Relaxed structures from a DFT study of these cases:
- Si on Ru's site in Ru2Si (Pnma)
- Ru vacancy in Ru2Si (Pnma)
- interstitial Si in Ru2Si (Pnma)
- Ru on Si's site in Ru2Si (Pnma)
- Si vacancy in Ru2Si (Pnma)
- interstitial Ru in Ru2Si (Pnma)

They can include metastable forms and reference structures, such as a clean host or a free molecule. Learned potentials proposed many of the starting structures, and made any amorphous part.

A periodic cell (Ru129Si64), relaxed in r2SCAN:
193
Lattice="0 0 -14.7835 -10.5343 -8.0128 -7.3918 -10.5343 8.0128 7.3918" pbc="T T T"
Si -11.597 -7.013 -19.293
Ru -12.279 -5.025 -17.987
Ru -7.021 -5.013 -17.95
Si -9.472 -5.014 -17.713
Ru -10.614 -7.013 -16.902
Ru -15.849 -3.053 -16.906
Ru -10.613 -3.033 -16.892
Ru -5.381 -3.045 -16.894
Ru -13.23 -3.013 -16.35
Ru -7.989 -3.003 -16.337
Si -12.076 -5.019 -15.518
Si -6.891 -5.003 -15.453
Si -1.713 -1.105 -15.457
Si -12.119 -1.022 -15.499
Si -6.809 -1.008 -15.522
Si -17.459 -1.004 -15.445
Ru -14.968 -1.012 -15.284
Ru -9.673 -1.011 -15.277
Ru -4.34 -1.014 -15.288
Ru -9.641 -5.02 -15.189
Ru -11.403 -7.013 -14.265
Ru -16.695 -3.003 -14.301
Ru -11.405 -3.027 -14.274
Ru -6.15 -3.005 -14.279
Si -14.234 -3.003 -14.096
Si -8.945 -2.998 -14.071
Ru -7.805 -0.919 -13.266
Ru -13.11 -5.003 -13.223
Ru -13.115 -1.002 -13.232
Ru -2.536 -0.984 -13.196
Ru -7.807 -5.027 -13.144
Ru -18.341 -1.008 -13.145
Ru -15.745 -0.957 -12.657
Ru -10.457 -0.978 -12.682
Ru -5.172 -0.993 -12.674
Ru -10.464 -5.035 -12.518
Si -11.758 -7.013 -11.849
Si -16.871 -2.989 -11.81
Si -11.649 -2.96 -11.848
Si -6.235 -2.997 -11.812
Si -16.883 0.999 -11.802
Si -11.593 0.999 -11.826
Si -6.325 0.999 -11.837
Ru -8.694 -2.851 -11.664
Ru -14.158 -2.942 -11.61
Ru -14.044 0.999 -11.585
Ru -8.776 0.999 -11.567
Ru -3.504 0.999 -11.574
Ru -19.316 0.999 -11.543
Ru -12.631 -4.874 -10.694
Ru -17.555 -1.001 -10.558
Ru -12.288 -0.993 -10.619
Ru -7.001 -0.988 -10.616
Ru -1.745 -0.988 -10.596
Ru -12.288 2.992 -10.619
Ru -7.001 2.987 -10.616
Ru -6.779 -5.014 -10.54
Si -9.009 -4.729 -10.45
Si -9.494 -0.985 -10.362
Si -4.19 -0.994 -10.376
Si -9.494 2.984 -10.362
Si -4.19 2.992 -10.376
Si -14.752 -0.972 -10.35
Si -14.752 2.971 -10.35
Ru -10.728 -5.882 -9.708
Ru -10.619 -3.02 -9.559
Ru -10.619 5.019 -9.559
Ru -15.915 -2.969 -9.502
Ru -5.314 -2.96 -9.514
Ru -15.891 0.999 -9.516
Ru -10.624 0.999 -9.523
Ru -5.331 0.999 -9.531
Ru -7.961 -2.981 -8.968
Ru -13.287 -2.931 -8.983
Ru -13.259 0.999 -8.965
Ru -7.972 0.999 -8.973
Ru -2.697 0.999 -8.954
Ru -13.287 4.93 -8.983
Ru -7.961 4.98 -8.968
Ru -18.524 0.999 -8.923
Si -6.925 -5.009 -8.054
Si -12.247 -4.909 -8.066
Si -17.425 -1.011 -8.061
Si -12.097 -0.985 -8.13
Si -6.824 -0.987 -8.118
Si -1.542 -0.995 -8.126
Si -12.097 2.984 -8.13
Si -6.824 2.986 -8.118
Ru -14.949 -0.993 -7.872
Ru -9.656 -1.005 -7.902
Ru -4.387 -0.996 -7.888
Ru -14.949 2.992 -7.872
Ru -9.656 3.004 -7.902
Ru -4.387 2.995 -7.888
Ru -9.573 -4.902 -7.74
Ru -9.573 6.901 -7.74
Ru -11.378 -7.013 -7.071
Ru -16.684 -3.008 -6.888
Ru -11.407 -2.981 -6.92
Ru -6.16 -3.011 -6.909
Ru -16.68 0.999 -6.913
Ru -11.416 0.999 -6.907
Ru -6.133 0.999 -6.916
Ru -11.407 4.98 -6.92
Si -14.222 -3.005 -6.664
Si -14.217 0.999 -6.664
Si -8.978 0.999 -6.682
Si -3.688 0.999 -6.687
Si -14.222 5.004 -6.664
Si -8.918 -2.931 -6.619
Si -19.478 0.999 -6.582
Si -8.918 4.93 -6.619
Ru -13.071 -5.03 -5.804
Ru -7.806 -5.006 -5.753
Ru -18.341 -0.987 -5.752
Ru -13.082 -0.998 -5.832
Ru -7.828 -0.963 -5.823
Ru -2.576 -1.011 -5.832
Ru -13.082 2.997 -5.832
Ru -7.828 2.962 -5.823
Ru -10.434 -5.027 -5.259
Ru -15.682 -0.989 -5.283
Ru -10.457 -1.008 -5.273
Ru -5.237 -1.014 -5.303
Ru -15.682 2.988 -5.283
Ru -10.457 3.007 -5.273
Ru -5.237 3.013 -5.303
Ru -10.434 7.026 -5.259
Si -16.892 0.999 -4.478
Si -16.77 -3.017 -4.421
Si -11.565 -3.023 -4.42
Si -6.337 -3.024 -4.419
Si -11.576 0.999 -4.417
Si -6.354 0.999 -4.429
Si -11.565 5.022 -4.42
Ru -14.024 -3.019 -4.187
Ru -8.793 -3.009 -4.157
Ru -14.019 0.999 -4.17
Ru -8.801 0.999 -4.159
Ru -3.623 0.999 -4.211
Ru -14.024 5.018 -4.187
Ru -8.793 5.008 -4.158
Ru -19.313 0.999 -4.063
Ru -2.097 -1.14 -3.302
Ru -12.259 -1.014 -3.211
Ru -7.044 -1.006 -3.216
Ru -12.259 3.013 -3.211
Ru -7.044 3.005 -3.216
Ru -17.313 -1 -3.149
Si -14.686 -1.019 -2.97
Si -9.512 -1.01 -2.974
Si -4.459 -1.028 -3.014
Si -14.686 3.018 -2.97
Si -9.512 3.009 -2.974
Si -4.459 3.027 -3.013
Si -9.472 7.013 -2.93
Ru -0.194 -0.131 -2.316
Ru -15.862 0.999 -2.129
Ru -10.617 0.999 -2.121
Ru -5.376 0.999 -2.109
Ru -10.613 5.032 -2.109
Ru -13.25 0.999 -1.572
Ru -2.73 0.999 -1.633
Ru -13.23 5.012 -1.567
Ru -7.989 5.002 -1.554
Ru -18.559 0.999 -1.549
Ru -7.984 0.999 -1.545
Si -12.119 3.02 -0.715
Si -6.809 3.007 -0.739
Ru -14.969 3.011 -0.5
Ru -9.673 3.01 -0.494
Ru -4.34 3.013 -0.504
Ru -9.641 7.019 -0.405
Ru -16.703 0.999 0.466
Ru -11.449 0.999 0.47
Ru -6.072 0.999 0.467
Ru -11.405 5.026 0.51
Si -14.254 0.999 0.702
Si -9.034 0.999 0.717
Si -3.639 0.999 0.693
Si -14.234 5.002 0.688
Si -8.945 4.997 0.712
Si -19.475 0.999 0.758
Ru -7.805 2.918 1.518
Ru -13.115 3 1.551
Ru -15.745 2.956 2.126
Ru -10.457 2.977 2.101
Ru -5.172 2.992 2.109
Ru -10.464 7.034 2.265
Si -11.649 4.959 2.936
Ru -8.694 4.85 3.119
Ru -14.158 4.941 3.174
Si -9.009 6.727 4.333

A periodic cell (Ru129Si64), relaxed in r2SCAN:
193
Lattice="0 0 -14.7835 -10.5343 -8.0128 -7.3918 -10.5343 8.0128 7.3918" pbc="T T T"
Ru -10.49 -7.011 -18.045
Ru -12.373 -4.994 -17.997
Ru -6.945 -5.014 -17.996
Si -9.345 -4.931 -17.764
Ru -15.879 -3.007 -16.901
Ru -10.624 -2.998 -16.939
Ru -5.338 -2.981 -16.915
Ru -13.253 -2.951 -16.372
Ru -7.978 -3.009 -16.366
Si -10.533 -7.011 -15.867
Si -6.933 -5.046 -15.492
Si -12.19 -4.924 -15.491
Si -17.358 -1.005 -15.479
Si -12.086 -1 -15.508
Si -6.839 -0.994 -15.508
Si -1.583 -1.022 -15.515
Ru -14.926 -0.979 -15.266
Ru -9.644 -0.991 -15.285
Ru -4.394 -1.014 -15.29
Ru -9.645 -4.876 -15.235
Ru -16.633 -3.043 -14.309
Ru -11.397 -2.992 -14.276
Ru -6.181 -3.015 -14.318
Si -14.201 -2.96 -14.071
Ru -11.753 -7.011 -14.013
Si -8.928 -2.925 -14.023
Ru -13.088 -4.906 -13.189
Ru -7.812 -4.93 -13.156
Ru -18.324 -1.108 -13.228
Ru -13.072 -0.977 -13.208
Ru -7.813 -0.967 -13.205
Ru -2.579 -1.004 -13.239
Ru -10.39 -5.092 -12.657
Ru -15.677 -1.058 -12.666
Ru -10.441 -0.996 -12.653
Ru -5.212 -1.05 -12.679
Si -1.57 1.002 -12.193
Ru -18.907 1.002 -11.862
Si -16.859 -3.014 -11.821
Si -11.579 -2.986 -11.798
Si -6.327 -3.01 -11.794
Si -11.564 1.002 -11.811
Si -6.351 1.002 -11.804
Si -16.533 1.002 -11.734
Si -11.52 -7.011 -11.618
Ru -8.793 1.002 -11.554
Ru -3.767 1.002 -11.625
Ru -14.028 -2.985 -11.545
Ru -8.786 -2.99 -11.543
Ru -14.041 1.002 -11.533
Ru -12.247 -4.972 -10.58
Ru -17.479 -0.996 -10.604
Ru -12.274 -0.987 -10.597
Ru -7.02 -1.002 -10.6
Ru -1.839 -1.016 -10.605
Ru -12.274 2.99 -10.597
Ru -7.02 3.006 -10.6
Ru -6.997 -5.003 -10.549
Si -4.268 -1.021 -10.364
Si -4.268 3.024 -10.364
Si -9.44 -4.992 -10.322
Si -14.726 -0.996 -10.323
Si -9.481 -0.989 -10.345
Si -14.726 2.999 -10.323
Si -9.481 2.992 -10.345
Ru -10.554 -7.011 -9.481
Ru -15.872 -3.029 -9.523
Ru -10.602 -2.992 -9.497
Ru -5.345 -3.003 -9.509
Ru -15.886 1.002 -9.451
Ru -10.617 1.002 -9.502
Ru -5.34 1.002 -9.464
Ru -10.602 4.995 -9.497
Ru -18.627 1.002 -9.06
Ru -7.971 1.002 -8.958
Ru -2.61 1.002 -9.023
Ru -13.246 -2.965 -8.943
Ru -7.966 -2.992 -8.929
Ru -13.256 1.002 -8.915
Ru -13.246 4.968 -8.943
Ru -7.966 4.995 -8.929
Si -12.117 -4.987 -8.123
Si -6.824 -5.004 -8.087
Si -1.656 -1.086 -8.099
Si -17.467 -0.964 -8.1
Si -12.095 -0.999 -8.099
Si -6.822 -0.979 -8.114
Si -12.095 3.002 -8.099
Si -6.822 2.982 -8.114
Ru -14.999 -0.993 -7.865
Ru -9.654 -0.987 -7.87
Ru -4.342 -1.005 -7.871
Ru -14.999 2.996 -7.865
Ru -9.654 2.99 -7.87
Ru -4.342 3.009 -7.871
Ru -9.654 -4.986 -7.845
Ru -9.654 6.989 -7.845
Ru -11.398 -7.011 -6.989
Ru -16.715 -2.994 -6.926
Ru -11.423 -3.018 -6.872
Ru -6.098 -2.967 -6.917
Ru -16.806 1.002 -6.886
Ru -11.395 1.002 -6.892
Ru -6.136 1.002 -6.88
Ru -11.423 5.021 -6.872
Si -14.265 -2.977 -6.679
Si -8.999 -2.962 -6.66
Si -8.946 1.002 -6.664
Si -3.731 1.002 -6.692
Si -14.265 4.98 -6.679
Si -8.999 4.965 -6.66
Si -14.318 1.002 -6.647
Ru -19.589 1.002 -6.539
Ru -13.113 -5.005 -5.847
Ru -7.79 -4.901 -5.836
Ru -18.346 -1.079 -5.765
Ru -2.554 -1.103 -5.797
Ru -13.11 -0.983 -5.833
Ru -7.812 -0.987 -5.825
Ru -13.11 2.986 -5.833
Ru -7.812 2.99 -5.825
Ru -15.737 -1.009 -5.252
Ru -10.462 -1.003 -5.26
Ru -5.172 -1.005 -5.253
Ru -15.737 3.013 -5.252
Ru -10.462 3.006 -5.26
Ru -5.172 3.008 -5.253
Ru -10.453 -5.051 -5.226
Ru -10.453 7.054 -5.226
Si -16.861 -2.999 -4.402
Si -11.608 -3.007 -4.419
Si -6.324 -2.995 -4.429
Si -16.831 1.002 -4.384
Si -11.607 1.002 -4.431
Si -6.318 1.002 -4.408
Si -11.608 5.01 -4.419
Ru -14.057 -2.999 -4.198
Ru -8.765 -2.973 -4.2
Ru -14.069 1.002 -4.166
Ru -8.773 1.002 -4.182
Ru -3.429 1.002 -4.24
Ru -14.057 5.002 -4.198
Ru -8.765 4.976 -4.2
Ru -19.266 1.002 -4.101
Ru -17.532 -1.007 -3.158
Ru -12.303 -0.985 -3.23
Ru -7.017 -1.002 -3.209
Ru -1.713 -1.037 -3.189
Ru -12.303 2.989 -3.23
Ru -7.017 3.005 -3.209
Si -14.754 -1.007 -2.969
Si -9.472 -0.994 -2.976
Si -4.159 -0.979 -2.989
Si -14.754 3.01 -2.969
Si -9.472 2.997 -2.976
Si -4.159 2.983 -2.989
Si -9.345 6.934 -2.981
Ru -5.318 1.002 -2.151
Ru -10.624 5.002 -2.156
Ru -15.867 1.002 -2.094
Ru -10.609 1.002 -2.138
Ru -13.233 1.002 -1.553
Ru -7.959 1.002 -1.576
Ru -2.696 1.002 -1.601
Ru -13.253 4.954 -1.589
Ru -7.978 5.012 -1.582
Ru -18.48 1.002 -1.513
Si -12.086 3.003 -0.724
Si -6.839 2.997 -0.725
Ru -14.926 2.982 -0.483
Ru -9.644 2.994 -0.501
Ru -4.394 3.017 -0.506
Ru -9.645 6.879 -0.452
Ru -11.39 1.002 0.483
Ru -6.12 1.002 0.487
Ru -11.397 4.995 0.507
Ru -16.707 1.002 0.591
Si -3.684 1.002 0.648
Si -19.505 1.002 0.66
Si -14.239 1.002 0.743
Si -8.946 1.002 0.711
Si -14.201 4.963 0.713
Si -8.928 4.928 0.76
Ru -13.072 2.98 1.576
Ru -7.813 2.97 1.578
Ru -10.441 3 2.131
Ru -15.677 3.061 2.118
Ru -5.212 3.053 2.104
Ru -10.39 7.095 2.126
Si -11.579 4.989 2.985
Ru -14.028 4.988 3.238
Ru -8.786 4.993 3.241
Si -9.44 6.995 4.462

A periodic cell (Ru128Si63), relaxed in r2SCAN:
191
Lattice="0 0 -14.7835 -10.5343 -8.0128 -7.3918 -10.5343 8.0128 7.3918" pbc="T T T"
Si -11.592 -7.014 -19.201
Ru -12.289 -5.01 -17.992
Ru -7.024 -5.008 -17.997
Si -9.477 -5.007 -17.761
Ru -10.605 -7.01 -16.911
Ru -15.879 -3.005 -16.912
Ru -10.606 -3.005 -16.912
Ru -5.323 -3.005 -16.941
Ru -13.24 -3.005 -16.352
Ru -7.971 -3.005 -16.36
Si -12.105 -5.013 -15.501
Si -6.841 -5.009 -15.509
Si -17.381 -1 -15.499
Si -12.105 -0.996 -15.501
Si -6.841 -1 -15.509
Si -1.576 -1.01 -15.52
Ru -9.653 -5.008 -15.27
Ru -14.926 -1.005 -15.275
Ru -9.653 -1.001 -15.27
Ru -4.389 -1.014 -15.268
Ru -11.398 -7.029 -14.286
Ru -16.674 -3.005 -14.294
Ru -11.405 -3.005 -14.297
Ru -6.161 -3.005 -14.301
Si -14.219 -3.005 -14.066
Si -8.949 -3.005 -14.065
Ru -13.09 -5.007 -13.218
Ru -7.827 -5.016 -13.214
Ru -18.359 -1.006 -13.208
Ru -13.09 -1.003 -13.218
Ru -7.827 -0.994 -13.214
Ru -2.554 -1.013 -13.217
Ru -10.46 -5.013 -12.655
Ru -15.725 -0.995 -12.654
Ru -10.46 -0.997 -12.655
Ru -5.192 -1.007 -12.654
Si -11.609 -7.006 -11.809
Si -16.864 -3.005 -11.81
Si -11.591 -3.005 -11.809
Si -6.332 -3.005 -11.813
Si -16.859 1.002 -11.806
Si -11.609 0.996 -11.809
Si -6.329 1 -11.81
Ru -14.046 -3.005 -11.577
Ru -8.785 -3.005 -11.577
Ru -19.313 0.998 -11.572
Ru -14.042 1.007 -11.585
Ru -8.787 1.015 -11.573
Ru -3.512 0.997 -11.576
Ru -12.228 3.112 -10.69
Ru -12.29 -5.012 -10.597
Ru -7.027 -5.008 -10.603
Ru -17.553 -1.003 -10.593
Ru -12.29 -0.998 -10.597
Ru -7.027 -1.001 -10.603
Ru -1.755 -1.003 -10.602
Ru -7.03 3.002 -10.596
Si -9.478 -5.012 -10.368
Si -14.747 -0.999 -10.37
Si -9.478 -0.997 -10.368
Si -4.209 -1.001 -10.36
Si -14.719 3.004 -10.359
Si -9.504 3.032 -10.381
Si -4.208 3.003 -10.368
Ru -10.609 -7.026 -9.527
Ru -15.875 -3.005 -9.518
Ru -10.61 -3.005 -9.521
Ru -5.345 -3.005 -9.519
Ru -15.869 1.012 -9.523
Ru -10.609 1.016 -9.527
Ru -5.34 1 -9.519
Ru -10.657 5.008 -9.531
Ru -13.242 -3.005 -8.965
Ru -7.978 -3.005 -8.958
Ru -18.505 0.999 -8.958
Ru -7.973 0.999 -8.962
Ru -2.7 0.996 -8.953
Ru -13.23 1.051 -8.989
Ru -13.249 5.008 -8.958
Ru -7.984 5.008 -8.949
Si -12.128 -5.022 -8.113
Si -6.841 -5.004 -8.116
Si -17.366 -1.001 -8.105
Si -12.128 -0.988 -8.113
Si -6.841 -1.006 -8.116
Si -1.557 -1.016 -8.124
Si -12.11 3.013 -8.128
Si -6.847 3.003 -8.107
Ru -9.669 -5.018 -7.885
Ru -14.907 -0.988 -7.885
Ru -9.669 -0.992 -7.885
Ru -4.392 -1.001 -7.871
Ru -14.923 3.017 -7.877
Ru -9.649 3.004 -7.883
Ru -4.392 3.008 -7.883
Ru -9.649 7.012 -7.883
Ru -11.418 -7.017 -6.904
Ru -16.657 -3.005 -6.902
Ru -11.42 -3.005 -6.91
Ru -6.138 -3.005 -6.901
Ru -16.671 1.004 -6.904
Ru -11.418 1.008 -6.904
Ru -6.149 0.995 -6.9
Ru -11.394 5.008 -6.928
Si -14.215 -3.005 -6.678
Si -8.968 -3.005 -6.679
Si -19.488 0.998 -6.671
Si -14.209 1.013 -6.684
Si -8.964 1.008 -6.671
Si -3.702 1.014 -6.676
Si -14.252 5.008 -6.636
Si -8.956 5.008 -6.647
Ru -13.096 -5.012 -5.822
Ru -7.83 -5.009 -5.83
Ru -18.367 -1.007 -5.823
Ru -13.096 -0.998 -5.822
Ru -7.83 -1 -5.83
Ru -2.55 -0.997 -5.832
Ru -13.089 3.016 -5.826
Ru -7.824 3.009 -5.816
Ru -10.463 -5.009 -5.267
Ru -15.733 -0.998 -5.263
Ru -10.463 -1.001 -5.267
Ru -5.182 -1.005 -5.258
Ru -15.726 3.011 -5.262
Ru -10.457 3.01 -5.263
Ru -5.191 2.998 -5.263
Ru -10.457 7.006 -5.263
Si -16.851 -3.005 -4.416
Si -11.593 -3.005 -4.416
Si -6.332 -3.005 -4.426
Si -16.863 1.004 -4.418
Si -11.592 1.004 -4.417
Si -6.325 1.001 -4.414
Si -11.576 5.008 -4.406
Ru -14.049 -3.005 -4.184
Ru -8.783 -3.005 -4.19
Ru -19.321 0.988 -4.181
Ru -14.046 1.006 -4.184
Ru -8.779 1.005 -4.18
Ru -3.507 0.996 -4.193
Ru -14.037 5.008 -4.165
Ru -8.786 5.008 -4.152
Ru -1.694 -1.109 -3.298
Ru -17.564 -0.999 -3.204
Ru -12.289 -1 -3.208
Ru -7.024 -1.002 -3.214
Ru -12.289 3.007 -3.21
Ru -7.018 3.006 -3.202
Si -14.743 -1 -2.976
Si -9.477 -1.003 -2.978
Si -4.185 -1.001 -2.968
Si -14.743 3.004 -2.968
Si -9.478 3.01 -2.962
Si -4.213 3.002 -2.978
Si -9.478 7.006 -2.962
Ru -15.875 1.004 -2.128
Ru -10.605 1 -2.127
Ru -5.335 0.992 -2.131
Ru -10.625 5.008 -2.082
Ru -18.507 1.004 -1.57
Ru -13.235 1.008 -1.561
Ru -7.971 1.005 -1.566
Ru -2.696 0.952 -1.598
Ru -13.253 5.008 -1.551
Ru -7.982 5.008 -1.531
Si -12.091 3.019 -0.732
Si -6.832 3.005 -0.714
Ru -14.926 3.004 -0.479
Ru -9.654 3.007 -0.487
Ru -4.373 2.991 -0.493
Ru -9.654 7.009 -0.487
Ru -16.683 1.008 0.492
Ru -11.398 1.02 0.498
Ru -6.137 1 0.488
Ru -11.465 5.008 0.573
Si -19.498 0.995 0.721
Si -14.236 0.989 0.716
Si -8.953 1.005 0.721
Si -3.675 0.991 0.708
Si -14.21 5.008 0.752
Si -9.041 5.008 0.784
Ru -13.084 3 1.56
Ru -7.833 3.011 1.568
Ru -15.717 3.008 2.134
Ru -10.491 3.025 2.15
Ru -5.198 3.001 2.129
Ru -10.491 6.99 2.15
Ru -13.972 5.008 3.229
Ru -8.755 5.008 3.226
Si -9.504 6.984 4.403

A periodic cell (Ru127Si64), relaxed in r2SCAN:
191
Lattice="0 0 -14.7835 -10.5343 -8.0128 -7.3918 -10.5343 8.0128 7.3918" pbc="T T T"
Si -11.592 -7.013 -19.202
Ru -12.289 -5 -18.003
Ru -7.008 -4.998 -17.999
Si -9.468 -5.008 -17.747
Ru -5.343 -2.979 -16.95
Ru -10.608 -7.004 -16.914
Ru -15.875 -2.998 -16.918
Ru -10.611 -3.006 -16.901
Ru -13.242 -2.999 -16.354
Ru -7.976 -3.018 -16.346
Si -12.109 -4.997 -15.513
Si -6.845 -5.013 -15.501
Si -17.377 -1.002 -15.509
Si -12.108 -1.002 -15.507
Si -6.857 -1.002 -15.5
Si -1.575 -1.002 -15.505
Ru -9.662 -5.012 -15.261
Ru -14.926 -1.002 -15.268
Ru -9.654 -1.002 -15.258
Ru -4.393 -1.002 -15.261
Ru -11.435 -7.007 -14.3
Ru -16.678 -3.011 -14.3
Ru -11.412 -3 -14.292
Ru -6.141 -3.004 -14.307
Si -14.225 -2.999 -14.06
Si -8.958 -3.005 -14.056
Ru -13.096 -4.999 -13.223
Ru -7.829 -5.009 -13.212
Ru -18.359 -1.002 -13.219
Ru -13.094 -1.002 -13.212
Ru -7.823 -1.002 -13.206
Ru -2.557 -1.002 -13.217
Ru -15.728 -1.002 -12.656
Ru -10.467 -5.007 -12.649
Ru -10.462 -1.002 -12.64
Ru -5.184 -1.002 -12.646
Si -11.583 -7.011 -11.803
Si -16.856 -3.007 -11.81
Si -11.6 -3.011 -11.801
Si -6.33 -3.004 -11.821
Si -16.856 1.003 -11.81
Si -11.6 1.008 -11.801
Si -6.33 1.001 -11.821
Ru -14.054 -3 -11.569
Ru -8.778 -3.004 -11.57
Ru -19.31 1.001 -11.571
Ru -14.054 0.997 -11.569
Ru -8.778 1.001 -11.57
Ru -3.508 0.999 -11.578
Ru -12.32 -5.021 -10.606
Ru -7.024 -5.01 -10.6
Ru -17.555 -1.002 -10.602
Ru -12.293 -1.002 -10.597
Ru -7.007 -1.002 -10.59
Ru -1.745 -1.002 -10.6
Ru -12.32 3.017 -10.606
Ru -7.024 3.007 -10.6
Si -9.471 -5.01 -10.362
Si -14.747 -1.002 -10.359
Si -14.769 3.003 -10.375
Si -9.471 3.007 -10.362
Si -4.207 3.013 -10.378
Si -9.461 -1.002 -10.349
Si -4.192 -1.002 -10.329
Ru -10.611 -7.005 -9.514
Ru -15.879 -3.004 -9.516
Ru -10.61 -3.014 -9.522
Ru -5.341 -3.025 -9.532
Ru -15.879 1.001 -9.516
Ru -10.61 1.011 -9.522
Ru -5.341 1.022 -9.532
Ru -10.611 5.002 -9.514
Ru -13.24 -3 -8.956
Ru -7.962 -2.988 -8.953
Ru -18.511 1.003 -8.959
Ru -13.24 0.997 -8.956
Ru -7.962 0.985 -8.953
Ru -2.704 1.018 -8.976
Ru -13.246 5.011 -8.965
Ru -7.969 4.996 -8.956
Si -12.099 -5.006 -8.122
Si -6.834 -4.979 -8.1
Si -17.381 -1.002 -8.11
Si -12.089 -1.002 -8.111
Si -6.816 -1.002 -8.069
Si -1.603 -1.002 -8.103
Si -12.099 3.003 -8.122
Si -6.834 2.976 -8.1
Ru -9.644 -5.001 -7.874
Ru -14.926 -1.002 -7.875
Ru -9.64 -1.002 -7.869
Ru -4.368 -1.002 -7.915
Ru -14.926 3.01 -7.891
Ru -9.644 2.998 -7.874
Ru -4.386 3.016 -7.886
Ru -9.651 7.011 -7.885
Ru -11.412 -7.01 -6.91
Ru -16.681 -3.004 -6.902
Ru -11.397 -3.008 -6.903
Ru -6.126 -3.016 -6.886
Ru -16.681 1.001 -6.902
Ru -11.397 1.005 -6.903
Ru -6.126 1.012 -6.886
Ru -11.412 5.007 -6.91
Si -14.229 -3.006 -6.672
Si -8.935 -2.996 -6.665
Si -19.505 0.997 -6.671
Si -14.229 1.003 -6.672
Si -8.935 0.993 -6.665
Si -3.678 1.004 -6.703
Si -14.221 5.006 -6.675
Si -8.96 5.009 -6.67
Ru -13.094 -5.007 -5.832
Ru -7.826 -5.015 -5.815
Ru -18.375 -1.002 -5.826
Ru -13.082 -1.002 -5.828
Ru -7.762 -1.002 -5.772
Ru -2.61 -1.002 -5.797
Ru -13.094 3.004 -5.832
Ru -7.826 3.012 -5.815
Ru -10.46 -5.016 -5.261
Ru -15.731 -1.002 -5.259
Ru -10.416 -1.002 -5.266
Ru -15.729 3.004 -5.269
Ru -10.46 3.012 -5.261
Ru -5.192 3.003 -5.269
Ru -10.456 7.011 -5.268
Si -6.351 -2.96 -4.45
Si -6.351 0.957 -4.45
Si -16.868 -3.002 -4.417
Si -11.577 -2.997 -4.422
Si -16.868 0.999 -4.417
Si -11.577 0.994 -4.422
Si -11.592 5.01 -4.419
Ru -14.037 -3.002 -4.188
Ru -8.795 -3.012 -4.177
Ru -19.325 0.997 -4.185
Ru -14.037 0.999 -4.188
Ru -8.795 1.009 -4.177
Ru -3.525 0.989 -4.209
Ru -14.043 5.011 -4.187
Ru -8.775 5.008 -4.179
Ru -17.579 -1.002 -3.207
Ru -12.271 -1.002 -3.219
Ru -7.04 -1.002 -3.206
Ru -1.748 -1.002 -3.203
Ru -12.289 2.997 -3.219
Ru -7.008 2.995 -3.215
Si -14.728 -1.002 -2.974
Si -9.449 -1.002 -2.952
Si -14.741 2.997 -2.986
Si -9.468 3.005 -2.963
Si -4.235 3.006 -2.984
Si -9.478 7.011 -2.976
Si -4.185 -1.002 -2.949
Ru -5.343 0.976 -2.167
Ru -15.875 0.995 -2.134
Ru -10.611 1.003 -2.118
Ru -10.608 5.001 -2.13
Ru -18.504 1.013 -1.564
Ru -13.242 0.996 -1.57
Ru -7.976 1.015 -1.563
Ru -2.712 0.998 -1.573
Ru -13.238 4.992 -1.584
Ru -7.976 5.006 -1.568
Si -12.109 2.994 -0.729
Si -6.845 3.009 -0.718
Ru -14.92 2.994 -0.494
Ru -9.662 3.009 -0.477
Ru -4.392 3 -0.499
Ru -9.675 7.011 -0.496
Ru -16.678 1.008 0.483
Ru -11.412 0.997 0.492
Ru -6.141 1.001 0.477
Ru -11.435 5.003 0.484
Si -19.494 1.001 0.721
Si -14.225 0.996 0.724
Si -8.958 1.002 0.728
Si -3.687 1.003 0.716
Si -14.212 5.005 0.689
Si -8.971 5.012 0.721
Ru -13.096 2.996 1.56
Ru -7.829 3.006 1.571
Ru -15.727 3.007 2.123
Ru -10.467 3.004 2.135
Ru -5.195 3.005 2.123
Ru -10.5 7.011 2.103
Si -11.583 5.008 2.981
Ru -14.059 5.02 3.182
Ru -8.791 5.012 3.207
Si -9.508 7.011 4.399
